Relaxed crystal structures

YFe6Co6 (Immm), relaxed in PBE:
{"group": "Immm", "cell": {"a": 4.736, "b": 8.293, "c": 8.348}, "sites": [["Y", "2a", 0, 0, 0], ["Co", "4h", 0, 0.271, 0.5], ["Co", "8k", 0.25, 0.25, 0.25], ["Fe", "4g", 0, 0.3573, 0], ["Fe", "4i", 0, 0, 0.3581], ["Fe", "4j", 0.5, 0, 0.2229]]}
